Relaxed surfaces of NiAlSi (F-43m)

Miller indices refer to the conventional cell with roughly a = 5.5 Å. A slab's termination, or an adsorbate's site, needn't be the most stable one. Unless it was free, the lattice is the bulk crystal's, which may come from another functional.

A (111) slab (3 Al, 3 Ni and 3 Si atoms), relaxed in RPBE with the first 5 atoms held:
9
Lattice="3.9339 0 0 -1.9669 3.4068 0 0 0 22.01" pbc="T T F"
Al 1.967 1.136 5.834
Ni 0 0 6.573
Si 0 2.271 7.305
Al 0 0 8.952
Ni 0 2.271 9.755
Si 1.967 1.136 10.555
Al 0 2.271 12.17
Ni 1.967 1.136 12.988
Si 0 0 13.572

A (111) slab with CO added as an adsorbate (9 Al, 1 C, 9 Ni, 1 O and 9 Si atoms), relaxed in RPBE with the first 15 atoms held:
29
Lattice="0 6.8137 0 -5.9008 3.4068 0 0 0 22.01" pbc="T T F"
Si 0 0 5.936
Si -1.967 3.407 5.936
Si -3.934 6.814 5.936
Ni -1.967 1.136 6.52
Ni -3.934 4.542 6.52
Ni 0 4.542 6.52
Al -3.934 2.271 7.339
Al 0 2.271 7.339
Al -1.967 5.678 7.339
Si -1.967 1.136 8.952
Si -3.934 4.542 8.952
Si 0 4.542 8.952
Ni -3.934 2.271 9.755
Ni 0 2.271 9.755
Ni -1.967 5.678 9.755
Al -1.967 3.407 10.457
Al -3.933 6.814 10.457
Al 0 0 10.587
Si -3.953 2.282 12.142
Si 0 2.252 12.141
Si -1.948 5.689 12.142
Ni -1.967 3.407 12.848
Ni -3.934 6.814 12.848
Ni 0 0.002 13.249
Al -2.049 1.184 13.571
Al 0 4.449 13.577
Al -3.851 4.591 13.571
C 0 0.009 15.031
O 0 0.014 16.203

A (111) slab with CO added as an adsorbate (9 Al, 1 C, 9 Ni, 1 O and 9 Si atoms), relaxed in RPBE with the first 15 atoms held:
29
Lattice="0 6.8137 0 -5.9008 3.4068 0 0 0 22.01" pbc="T T F"
Si 0 0 5.936
Si -1.967 3.407 5.936
Si -3.934 6.814 5.936
Ni -1.967 1.136 6.52
Ni -3.934 4.542 6.52
Ni 0 4.542 6.52
Al -3.934 2.271 7.339
Al 0 2.271 7.339
Al -1.967 5.678 7.339
Si -1.967 1.136 8.952
Si -3.934 4.542 8.952
Si 0 4.542 8.952
Ni -3.934 2.271 9.755
Ni 0 2.271 9.755
Ni -1.967 5.678 9.755
Al -1.967 3.402 10.487
Al -3.932 6.815 10.461
Al -5.895 10.212 10.454
Si -5.869 5.64 12.139
Si -3.882 2.258 12.172
Si -1.939 5.667 12.18
Ni -1.943 3.36 12.899
Ni -3.861 6.779 12.867
Ni -5.86 10.176 12.886
Al -5.853 7.876 13.487
Al -3.882 4.536 13.703
Al -1.969 7.927 13.802
C -0.123 0.635 14.632
O -5.058 4.424 15.347
